Relaxed structures: P63/mmc BaAgP(10-10) on P42/mnm MgTa2O6(100)

1 cell of BaAgP(10-10) on 1 of MgTa2O6(100), with [1-210] along [010]; the film is strained by +5.0% and +3.5% in the plane and −2.2% along its normal. The learned potential PET-MAD placed the film on the substrate, for up to three pairs of terminations. DFT then relaxed up to 6 Å on each side of the interface, with the rest of the substrate held and the rest of the film rigid, and the same atoms of each slab alone.

The interface (12 Ag, 12 Ba, 8 Mg, 48 O, 12 P and 16 Ta atoms), relaxed in r2SCAN+rVV10:
108
Lattice="4.7057 0 0 0 9.1756 0 0 0 56" pbc="T T F"
O 2.829 2.908 6.865
O 2.824 6.266 6.861
O 3.132 0 6.998
Mg 2.354 4.588 7.84
Ta 2.459 1.528 7.969
Ta 2.459 7.645 7.967
O 1.206 9.173 8.585
O 1.237 2.949 8.824
O 1.24 6.227 8.829
O 3.691 1.589 9.379
O 3.742 4.588 9.411
O 3.692 7.586 9.376
Mg 0.037 -0.001 10.255
Ta 0.013 3.071 10.287
Ta 0.014 6.106 10.288
O 0.942 1.605 11.22
O 0.9 4.588 11.176
O 0.941 7.571 11.221
O 3.244 0 11.743
O 3.284 2.977 11.695
O 3.283 6.199 11.695
Ta 2.353 1.539 12.64
Mg 2.353 4.588 12.64
Ta 2.353 7.637 12.64
O 1.456 0 13.537
O 1.403 2.984 13.59
O 1.403 6.192 13.59
O 3.756 1.604 14.043
O 3.756 7.571 14.043
O 3.809 4.588 14.096
Mg 0 0 14.993
Ta 0 3.049 14.993
Ta 0 6.127 14.993
O 0.95 1.604 15.943
O 0.897 4.588 15.89
O 0.95 7.571 15.943
O 3.25 0 16.449
O 3.303 2.984 16.395
O 3.303 6.192 16.395
Ta 2.353 1.539 17.346
Mg 2.353 4.588 17.346
Ta 2.353 7.637 17.346
O 1.456 0 18.242
O 1.403 2.984 18.296
O 1.403 6.192 18.296
O 3.756 1.604 18.748
O 3.756 7.571 18.748
O 3.809 4.588 18.802
Mg 0 0 19.698
Ta 0 3.049 19.698
Ta 0 6.127 19.698
O 0.969 1.583 20.594
O 0.898 4.58 20.595
O 0.949 7.54 20.649
O 3.327 2.988 21.118
O 3.299 6.176 21.158
O 3.297 9.102 21.182
Ta 2.416 1.427 21.925
Mg 2.358 4.566 22.109
Ta 2.28 7.511 22.167
O 1.406 0.011 22.883
O 1.358 2.927 22.873
O 1.278 6.195 23.071
O 3.617 1.626 23.46
O 3.578 7.519 23.635
O 3.635 4.606 23.746
Mg 4.652 0.082 24.234
Ta 0.102 3.087 24.223
Ta 4.664 6.136 24.73
O 1.061 4.499 25.104
O 0.637 7.851 25.376
O 0.409 1.809 25.56
Ag 2.293 6.923 26.242
P 3.938 5.619 27.071
Ba 1.385 3.538 27.613
Ba 0.472 8.762 27.994
P 3.131 1.53 29.335
Ag 3.109 6.258 29.365
P 0.836 6.356 30.507
Ag 0.805 1.695 30.563
Ba 3.181 3.972 31.813
Ba 3.181 8.562 31.814
P 0.829 1.679 33.097
Ag 0.828 6.267 33.078
Ag 3.181 1.679 34.348
P 3.181 6.268 34.329
Ba 0.828 3.972 35.611
Ba 0.828 8.562 35.611
P 3.182 1.679 36.894
Ag 3.181 6.267 36.875
Ag 0.828 1.679 38.145
P 0.828 6.268 38.126
Ba 3.181 3.972 39.408
Ba 3.181 8.562 39.409
P 0.829 1.679 40.692
Ag 0.828 6.267 40.673
Ag 3.181 1.679 41.942
P 3.181 6.268 41.923
Ba 0.828 3.972 43.206
Ba 0.828 8.562 43.206
P 3.18 1.685 44.513
Ag 3.188 6.267 44.455
Ag 0.82 1.679 45.753
P 0.826 6.271 45.777
Ba 3.173 3.987 46.938
Ba 3.186 8.55 46.939
P 0.832 1.67 48.289
Ag 3.186 1.679 49.138

The strained slab of P63/mmc BaAgP(10-10) alone (12 Ag, 12 Ba and 12 P atoms), relaxed in r2SCAN+rVV10:
36
Lattice="4.7057 0 0 0 9.1756 0 0 0 38.4" pbc="T T F"
Ag 0.795 6.268 7.607
P 3.148 6.267 8.426
Ba 0.796 3.949 9.768
Ba 0.795 8.588 9.768
P 3.149 1.68 10.946
Ag 3.149 6.269 10.953
Ag 0.797 1.68 12.25
P 0.795 6.269 12.201
Ba 3.148 3.973 13.504
Ba 3.148 8.563 13.505
P 0.795 1.68 14.788
Ag 0.795 6.268 14.769
Ag 3.148 1.68 16.038
P 3.148 6.269 16.02
Ba 0.795 3.973 17.302
Ba 0.795 8.563 17.302
P 3.148 1.68 18.585
Ag 3.148 6.268 18.566
Ag 0.795 1.68 19.836
P 0.795 6.269 19.817
Ba 3.148 3.973 21.099
Ba 3.148 8.563 21.099
P 0.795 1.68 22.383
Ag 0.795 6.268 22.363
Ag 3.148 1.68 23.633
P 3.148 6.269 23.614
Ba 0.795 3.973 24.896
Ba 0.795 8.563 24.897
Ag 3.155 6.268 26.146
P 3.147 1.687 26.203
Ag 0.787 1.679 27.444
P 0.793 6.272 27.468
Ba 3.14 3.988 28.628
Ba 3.153 8.551 28.63
P 0.799 1.671 29.98
Ag 3.152 1.68 30.828
